Relaxed structures from a DFT study of the reaction Br* + H* → HBr(g) (recombinative desorption) at neighbouring atoms of two dimers in one row (Si-Br and Ge-H) on otherwise H-covered Si(001)-2×1

They can include metastable forms and reference structures, such as a clean host or a free molecule. Learned potentials proposed many of the starting structures, and made any amorphous part.

A slab (BrGeH47Si111), relaxed in r2SCAN+rVV10 with the first 64 atoms held:
160
Lattice="15.3748 0 0 0 15.3748 0 0 0 25" pbc="T T F"
H 1.922 0.789 6
H 5.766 0.789 6
H 9.609 0.789 6
H 13.453 0.789 6
H 1.922 3.055 6
H 5.766 3.055 6
H 9.609 3.055 6
H 13.453 3.055 6
H 1.922 4.633 6
H 5.766 4.633 6
H 9.609 4.633 6
H 13.453 4.633 6
H 1.922 6.899 6
H 5.766 6.899 6
H 9.609 6.899 6
H 13.453 6.899 6
H 1.922 8.476 6
H 5.766 8.476 6
H 9.609 8.476 6
H 13.453 8.476 6
H 1.922 10.742 6
H 5.766 10.742 6
H 9.609 10.742 6
H 13.453 10.742 6
H 1.922 12.32 6
H 5.766 12.32 6
H 9.609 12.32 6
H 13.453 12.32 6
H 1.922 14.586 6
H 5.766 14.586 6
H 9.609 14.586 6
H 13.453 14.586 6
Si 1.922 1.922 6.968
Si 5.766 1.922 6.968
Si 9.609 1.922 6.968
Si 13.453 1.922 6.968
Si 1.922 5.766 6.968
Si 5.766 5.766 6.968
Si 9.609 5.766 6.968
Si 13.453 5.766 6.968
Si 1.922 9.609 6.968
Si 5.766 9.609 6.968
Si 9.609 9.609 6.968
Si 13.453 9.609 6.968
Si 1.922 13.453 6.968
Si 5.766 13.453 6.968
Si 9.609 13.453 6.968
Si 13.453 13.453 6.968
Si 0 1.922 8.327
Si 3.844 1.922 8.327
Si 7.687 1.922 8.327
Si 11.531 1.922 8.327
Si 0 5.766 8.327
Si 3.844 5.766 8.327
Si 7.687 5.766 8.327
Si 11.531 5.766 8.327
Si 0 9.609 8.327
Si 3.844 9.609 8.327
Si 7.687 9.609 8.327
Si 11.531 9.609 8.327
Si 0 13.453 8.327
Si 3.844 13.453 8.327
Si 7.687 13.453 8.327
Si 11.531 13.453 8.327
Si 3.876 0 9.684
Si 7.655 0 9.685
Si 11.564 0 9.684
Si 15.342 0 9.684
Si 3.875 3.843 9.682
Si 7.654 3.844 9.684
Si 11.565 3.844 9.683
Si 15.342 3.844 9.684
Si 3.875 7.687 9.683
Si 7.655 7.688 9.684
Si 11.567 7.687 9.683
Si 15.343 7.687 9.684
Si 3.875 11.532 9.684
Si 7.654 11.531 9.685
Si 11.562 11.531 9.686
Si 15.341 11.531 9.684
Si 1.922 0 10.958
Si 9.611 0 10.96
Si 1.922 3.844 10.959
Si 9.61 3.843 10.956
Si 1.922 7.687 10.959
Si 9.612 7.688 10.955
Si 1.921 11.531 10.959
Si 9.607 11.532 10.961
Si 5.765 0.001 11.125
Si 13.453 0.001 11.125
Si 5.763 3.842 11.123
Si 13.453 3.843 11.126
Si 5.764 7.686 11.123
Si 13.455 7.686 11.125
Si 5.764 11.533 11.126
Si 13.452 11.531 11.127
Si 1.922 1.922 12.274
Si 9.609 1.923 12.275
Si 1.923 5.766 12.275
Si 9.615 5.767 12.271
Si 1.923 9.609 12.275
Si 9.614 9.606 12.275
Si 1.921 13.453 12.274
Si 9.608 13.454 12.279
Si 5.764 1.923 12.528
Si 13.453 1.922 12.528
Si 5.758 5.763 12.522
Si 13.456 5.765 12.527
Si 5.756 9.608 12.522
Si 13.456 9.608 12.527
Si 5.763 13.455 12.528
Si 13.453 13.455 12.527
Si 0.109 1.922 13.768
Si 3.734 1.922 13.768
Si 7.796 1.929 13.767
Si 11.422 1.923 13.768
Si 7.791 5.747 13.752
Si 0.111 5.766 13.768
Si 3.733 5.766 13.772
Si 11.426 5.763 13.768
Si 0.111 9.608 13.768
Si 3.732 9.609 13.772
Si 7.787 9.6 13.751
Si 11.428 9.608 13.771
Si 0.109 13.453 13.768
Si 3.732 13.453 13.768
Si 7.793 13.472 13.766
Si 11.423 13.455 13.771
Si 8.407 7.675 14.941
Si 0.717 0 14.987
Si 3.125 0.001 14.988
Si 8.402 0.011 14.989
Si 10.811 0.003 14.99
Si 0.718 3.844 14.988
Si 3.126 3.843 14.99
Si 8.406 3.845 14.992
Si 10.814 3.844 14.99
Si 0.72 7.687 14.988
Si 3.128 7.687 14.994
Si 10.818 7.684 14.987
Si 0.717 11.531 14.987
Si 3.126 11.532 14.989
Ge 8.401 11.53 15.029
Si 10.846 11.53 14.997
H 0.181 0 16.381
H 3.661 0.001 16.382
H 7.866 0.008 16.382
H 11.347 0.005 16.383
H 0.181 3.843 16.381
H 3.662 3.842 16.383
H 11.35 3.846 16.383
H 7.863 3.852 16.381
H 0.181 7.687 16.38
H 3.662 7.688 16.387
H 11.31 7.683 16.396
H 0.18 11.53 16.38
H 3.66 11.534 16.382
H 11.392 11.529 16.386
H 7.841 11.521 16.457
Br 7.556 7.677 17.029

A slab (GeH46Si111), relaxed in r2SCAN+rVV10 with the first 64 atoms held:
158
Lattice="15.3748 0 0 0 15.3748 0 0 0 25" pbc="T T F"
H 1.922 0.789 6
H 5.766 0.789 6
H 9.609 0.789 6
H 13.453 0.789 6
H 1.922 3.055 6
H 5.766 3.055 6
H 9.609 3.055 6
H 13.453 3.055 6
H 1.922 4.633 6
H 5.766 4.633 6
H 9.609 4.633 6
H 13.453 4.633 6
H 1.922 6.899 6
H 5.766 6.899 6
H 9.609 6.899 6
H 13.453 6.899 6
H 1.922 8.476 6
H 5.766 8.476 6
H 9.609 8.476 6
H 13.453 8.476 6
H 1.922 10.742 6
H 5.766 10.742 6
H 9.609 10.742 6
H 13.453 10.742 6
H 1.922 12.32 6
H 5.766 12.32 6
H 9.609 12.32 6
H 13.453 12.32 6
H 1.922 14.586 6
H 5.766 14.586 6
H 9.609 14.586 6
H 13.453 14.586 6
Si 1.922 1.922 6.968
Si 5.766 1.922 6.968
Si 9.609 1.922 6.968
Si 13.453 1.922 6.968
Si 1.922 5.766 6.968
Si 5.766 5.766 6.968
Si 9.609 5.766 6.968
Si 13.453 5.766 6.968
Si 1.922 9.609 6.968
Si 5.766 9.609 6.968
Si 9.609 9.609 6.968
Si 13.453 9.609 6.968
Si 1.922 13.453 6.968
Si 5.766 13.453 6.968
Si 9.609 13.453 6.968
Si 13.453 13.453 6.968
Si 0 1.922 8.327
Si 3.844 1.922 8.327
Si 7.687 1.922 8.327
Si 11.531 1.922 8.327
Si 0 5.766 8.327
Si 3.844 5.766 8.327
Si 7.687 5.766 8.327
Si 11.531 5.766 8.327
Si 0 9.609 8.327
Si 3.844 9.609 8.327
Si 7.687 9.609 8.327
Si 11.531 9.609 8.327
Si 0 13.453 8.327
Si 3.844 13.453 8.327
Si 7.687 13.453 8.327
Si 11.531 13.453 8.327
Si 3.881 0 9.686
Si 7.656 0 9.686
Si 11.566 0.001 9.683
Si 15.343 0 9.684
Si 3.871 3.842 9.677
Si 7.652 3.843 9.679
Si 11.571 3.844 9.679
Si 15.344 3.843 9.681
Si 3.878 7.69 9.682
Si 7.66 7.69 9.686
Si 11.571 7.69 9.681
Si 15.345 7.688 9.682
Si 3.872 11.533 9.682
Si 7.649 11.528 9.691
Si 11.546 11.522 9.702
Si 15.337 11.533 9.683
Si 9.611 3.822 10.944
Si 1.924 -0.001 10.956
Si 1.922 3.843 10.957
Si 1.924 7.691 10.957
Si 9.619 7.697 10.958
Si 1.917 11.536 10.956
Si 9.585 11.516 10.996
Si 9.612 15.357 10.956
Si 5.758 3.835 11.111
Si 13.459 3.84 11.121
Si 5.769 7.702 11.123
Si 13.459 7.695 11.124
Si 5.755 11.549 11.125
Si 13.451 11.539 11.127
Si 5.77 15.37 11.131
Si 13.455 15.372 11.124
Si 9.64 5.759 12.242
Si 1.924 1.921 12.273
Si 9.612 1.91 12.269
Si 1.924 5.767 12.269
Si 1.921 9.614 12.271
Si 9.616 9.573 12.349
Si 9.595 13.448 12.293
Si 1.924 13.455 12.276
Si 5.767 1.925 12.525
Si 13.456 1.92 12.525
Si 5.738 5.764 12.492
Si 13.473 5.765 12.512
Si 5.753 9.626 12.522
Si 13.463 9.618 12.526
Si 5.792 13.459 12.547
Si 13.443 13.458 12.533
Si 7.77 5.735 13.705
Si 11.448 5.76 13.748
Si 0.111 1.921 13.766
Si 3.736 1.921 13.765
Si 7.8 1.932 13.764
Si 11.424 1.915 13.763
Si 0.117 5.767 13.767
Si 3.732 5.766 13.767
Si 0.114 9.616 13.768
Si 3.729 9.621 13.766
Si 11.462 9.668 13.802
Si 7.722 9.796 13.848
Si 7.815 13.414 13.803
Si 11.413 13.44 13.775
Si 0.106 13.456 13.764
Si 3.744 13.456 13.762
Si 8.518 7.767 14.525
Si 10.866 7.705 14.94
Si 0.72 0 14.986
Si 3.128 -0.001 14.985
Si 8.393 0.001 14.976
Si 0.72 3.843 14.985
Si 3.128 3.842 14.985
Si 10.833 3.848 14.976
Si 8.429 3.858 14.976
Si 0.723 7.692 14.983
Si 3.132 7.694 14.982
Si 0.719 11.539 14.988
Si 3.127 11.541 14.989
Si 10.781 11.555 15.033
Si 10.803 15.371 14.984
Ge 8.292 11.598 15.377
H 0.184 0.003 16.379
H 3.663 0.004 16.379
H 7.872 0.027 16.376
H 11.343 0.011 16.376
H 0.184 3.847 16.379
H 3.664 3.847 16.378
H 7.877 3.899 16.362
H 11.359 3.861 16.373
H 11.178 7.646 16.397
H 0.191 7.687 16.378
H 3.669 7.691 16.375
H 0.18 11.534 16.38
H 3.664 11.534 16.382
H 11.465 11.556 16.363

A slab (GeH46Si111), relaxed in r2SCAN+rVV10 with the first 64 atoms held:
158
Lattice="15.3748 0 0 0 15.3748 0 0 0 25" pbc="T T F"
H 1.922 0.789 6
H 5.766 0.789 6
H 9.609 0.789 6
H 13.453 0.789 6
H 1.922 3.055 6
H 5.766 3.055 6
H 9.609 3.055 6
H 13.453 3.055 6
H 1.922 4.633 6
H 5.766 4.633 6
H 9.609 4.633 6
H 13.453 4.633 6
H 1.922 6.899 6
H 5.766 6.899 6
H 9.609 6.899 6
H 13.453 6.899 6
H 1.922 8.476 6
H 5.766 8.476 6
H 9.609 8.476 6
H 13.453 8.476 6
H 1.922 10.742 6
H 5.766 10.742 6
H 9.609 10.742 6
H 13.453 10.742 6
H 1.922 12.32 6
H 5.766 12.32 6
H 9.609 12.32 6
H 13.453 12.32 6
H 1.922 14.586 6
H 5.766 14.586 6
H 9.609 14.586 6
H 13.453 14.586 6
Si 1.922 1.922 6.968
Si 5.766 1.922 6.968
Si 9.609 1.922 6.968
Si 13.453 1.922 6.968
Si 1.922 5.766 6.968
Si 5.766 5.766 6.968
Si 9.609 5.766 6.968
Si 13.453 5.766 6.968
Si 1.922 9.609 6.968
Si 5.766 9.609 6.968
Si 9.609 9.609 6.968
Si 13.453 9.609 6.968
Si 1.922 13.453 6.968
Si 5.766 13.453 6.968
Si 9.609 13.453 6.968
Si 13.453 13.453 6.968
Si 0 1.922 8.327
Si 3.844 1.922 8.327
Si 7.687 1.922 8.327
Si 11.531 1.922 8.327
Si 0 5.766 8.327
Si 3.844 5.766 8.327
Si 7.687 5.766 8.327
Si 11.531 5.766 8.327
Si 0 9.609 8.327
Si 3.844 9.609 8.327
Si 7.687 9.609 8.327
Si 11.531 9.609 8.327
Si 0 13.453 8.327
Si 3.844 13.453 8.327
Si 7.687 13.453 8.327
Si 11.531 13.453 8.327
Si 3.872 0.001 9.678
Si 7.655 0 9.681
Si 11.573 0 9.677
Si 15.346 0.001 9.68
Si 3.878 3.843 9.684
Si 7.655 3.843 9.683
Si 11.569 3.842 9.679
Si 15.343 3.843 9.683
Si 3.87 7.686 9.681
Si 7.652 7.692 9.691
Si 11.549 7.696 9.7
Si 15.338 7.686 9.682
Si 3.879 11.528 9.685
Si 7.659 11.529 9.688
Si 11.566 11.528 9.686
Si 15.344 11.53 9.683
Si 9.616 0.018 10.943
Si 9.614 3.85 10.946
Si 1.923 0 10.958
Si 1.923 3.844 10.957
Si 1.917 7.683 10.957
Si 9.589 7.707 10.997
Si 1.923 11.529 10.958
Si 9.612 11.526 10.968
Si 5.76 0.007 11.113
Si 13.461 0.005 11.119
Si 5.767 3.843 11.126
Si 13.455 3.845 11.124
Si 5.755 7.673 11.122
Si 13.452 7.681 11.126
Si 5.77 11.519 11.129
Si 13.457 11.526 11.126
Si 9.637 13.462 12.248
Si 1.923 1.922 12.273
Si 9.613 1.931 12.267
Si 1.922 5.764 12.276
Si 9.606 5.763 12.271
Si 1.919 9.605 12.272
Si 1.925 13.452 12.271
Si 9.623 9.644 12.353
Si 5.766 1.919 12.524
Si 13.456 1.923 12.524
Si 5.775 5.76 12.533
Si 13.447 5.763 12.531
Si 5.746 9.589 12.527
Si 13.465 9.6 12.527
Si 5.746 13.456 12.501
Si 13.471 13.457 12.513
Si 7.783 13.494 13.703
Si 11.447 13.464 13.75
Si 0.111 1.922 13.766
Si 3.736 1.922 13.766
Si 7.8 1.918 13.759
Si 11.424 1.929 13.762
Si 0.106 5.763 13.767
Si 3.738 5.763 13.766
Si 7.807 5.773 13.767
Si 11.413 5.772 13.764
Si 7.729 9.435 13.829
Si 0.114 9.604 13.771
Si 3.724 9.599 13.77
Si 11.467 9.573 13.806
Si 0.116 13.453 13.766
Si 3.734 13.453 13.768
Ge 8.464 11.479 14.754
Si 0.72 0 14.986
Si 3.128 0.001 14.987
Si 10.825 0 14.978
Si 0.719 3.843 14.987
Si 3.127 3.843 14.987
Si 8.396 3.84 14.977
Si 10.805 3.847 14.983
Si 0.717 7.681 14.99
Si 3.125 7.678 14.993
Si 10.77 7.668 15.007
Si 0.721 11.529 14.985
Si 3.13 11.528 14.985
Si 10.9 11.529 14.963
Si 8.419 15.371 14.974
Si 8.35 7.609 15.137
H 3.664 -0.001 16.38
H 0.183 3.839 16.381
H 3.662 3.841 16.38
H 7.864 3.829 16.372
H 11.344 3.841 16.375
H 11.379 7.648 16.37
H 0.178 7.683 16.383
H 3.662 7.685 16.385
H 0.188 11.532 16.38
H 3.665 11.529 16.378
H 11.31 11.58 16.396
H 7.869 15.342 16.361
H 0.184 15.372 16.38
H 11.354 15.368 16.374

A slab (GeH46Si111), relaxed in r2SCAN+rVV10 with the first 64 atoms held:
158
Lattice="15.3748 0 0 0 15.3748 0 0 0 25" pbc="T T F"
H 1.922 0.789 6
H 5.766 0.789 6
H 9.609 0.789 6
H 13.453 0.789 6
H 1.922 3.055 6
H 5.766 3.055 6
H 9.609 3.055 6
H 13.453 3.055 6
H 1.922 4.633 6
H 5.766 4.633 6
H 9.609 4.633 6
H 13.453 4.633 6
H 1.922 6.899 6
H 5.766 6.899 6
H 9.609 6.899 6
H 13.453 6.899 6
H 1.922 8.476 6
H 5.766 8.476 6
H 9.609 8.476 6
H 13.453 8.476 6
H 1.922 10.742 6
H 5.766 10.742 6
H 9.609 10.742 6
H 13.453 10.742 6
H 1.922 12.32 6
H 5.766 12.32 6
H 9.609 12.32 6
H 13.453 12.32 6
H 1.922 14.586 6
H 5.766 14.586 6
H 9.609 14.586 6
H 13.453 14.586 6
Si 1.922 1.922 6.968
Si 5.766 1.922 6.968
Si 9.609 1.922 6.968
Si 13.453 1.922 6.968
Si 1.922 5.766 6.968
Si 5.766 5.766 6.968
Si 9.609 5.766 6.968
Si 13.453 5.766 6.968
Si 1.922 9.609 6.968
Si 5.766 9.609 6.968
Si 9.609 9.609 6.968
Si 13.453 9.609 6.968
Si 1.922 13.453 6.968
Si 5.766 13.453 6.968
Si 9.609 13.453 6.968
Si 13.453 13.453 6.968
Si 0 1.922 8.327
Si 3.844 1.922 8.327
Si 7.687 1.922 8.327
Si 11.531 1.922 8.327
Si 0 5.766 8.327
Si 3.844 5.766 8.327
Si 7.687 5.766 8.327
Si 11.531 5.766 8.327
Si 0 9.609 8.327
Si 3.844 9.609 8.327
Si 7.687 9.609 8.327
Si 11.531 9.609 8.327
Si 0 13.453 8.327
Si 3.844 13.453 8.327
Si 7.687 13.453 8.327
Si 11.531 13.453 8.327
Si 3.876 0.001 9.682
Si 7.656 0 9.684
Si 11.567 0 9.682
Si 15.344 0.001 9.682
Si 3.875 3.843 9.682
Si 7.655 3.844 9.683
Si 11.568 3.844 9.681
Si 15.343 3.843 9.683
Si 3.875 7.687 9.682
Si 7.657 7.689 9.687
Si 11.56 7.689 9.688
Si 15.341 7.687 9.683
Si 3.876 11.531 9.684
Si 7.656 11.53 9.687
Si 11.559 11.529 9.689
Si 15.341 11.531 9.684
Si 1.922 0 10.957
Si 9.613 0 10.956
Si 1.922 3.843 10.958
Si 9.612 3.841 10.952
Si 1.921 7.687 10.957
Si 9.606 7.695 10.972
Si 1.921 11.531 10.957
Si 9.604 11.529 10.972
Si 5.764 0.002 11.122
Si 13.456 0.002 11.122
Si 5.764 3.841 11.122
Si 13.455 3.842 11.123
Si 5.763 7.685 11.122
Si 13.454 7.686 11.124
Si 5.765 11.532 11.127
Si 13.453 11.532 11.126
Si 1.922 1.922 12.273
Si 9.612 1.922 12.269
Si 1.921 5.765 12.273
Si 9.614 5.764 12.271
Si 1.919 9.609 12.272
Si 9.613 9.614 12.31
Si 1.922 13.453 12.273
Si 9.614 13.453 12.278
Si 5.765 1.922 12.526
Si 13.454 1.922 12.525
Si 5.758 5.763 12.521
Si 13.456 5.763 12.524
Si 5.751 9.606 12.523
Si 13.458 9.607 12.524
Si 5.76 13.457 12.523
Si 13.456 13.458 12.523
Si 0.11 1.922 13.767
Si 3.735 1.922 13.767
Si 7.798 1.925 13.76
Si 11.423 1.922 13.764
Si 7.788 5.744 13.754
Si 0.109 5.764 13.767
Si 3.732 5.765 13.768
Si 11.427 5.761 13.763
Si 0.11 9.609 13.768
Si 3.727 9.608 13.768
Si 7.761 9.591 13.784
Si 11.443 9.61 13.783
Si 0.109 13.454 13.766
Si 3.733 13.454 13.767
Si 7.787 13.479 13.756
Si 11.431 13.458 13.767
Si 8.427 7.667 14.915
Si 0.718 0 14.987
Si 3.126 0.001 14.987
Si 8.405 0.012 14.983
Si 10.813 0.003 14.986
Si 0.718 3.843 14.987
Si 3.126 3.843 14.987
Si 8.407 3.838 14.984
Si 10.814 3.842 14.985
Si 0.716 7.686 14.987
Si 3.124 7.686 14.988
Si 10.825 7.682 14.984
Si 0.716 11.532 14.986
Si 3.125 11.532 14.987
Ge 8.405 11.54 15.014
Si 10.862 11.537 14.995
H 0.182 0 16.38
H 3.662 0.001 16.381
H 7.865 0.01 16.375
H 11.347 0.007 16.38
H 0.182 3.843 16.38
H 3.661 3.844 16.381
H 7.867 3.84 16.376
H 11.35 3.843 16.379
H 0.18 7.686 16.38
H 3.66 7.687 16.381
H 11.342 7.667 16.383
H 0.18 11.532 16.379
H 3.66 11.531 16.381
H 11.403 11.548 16.385
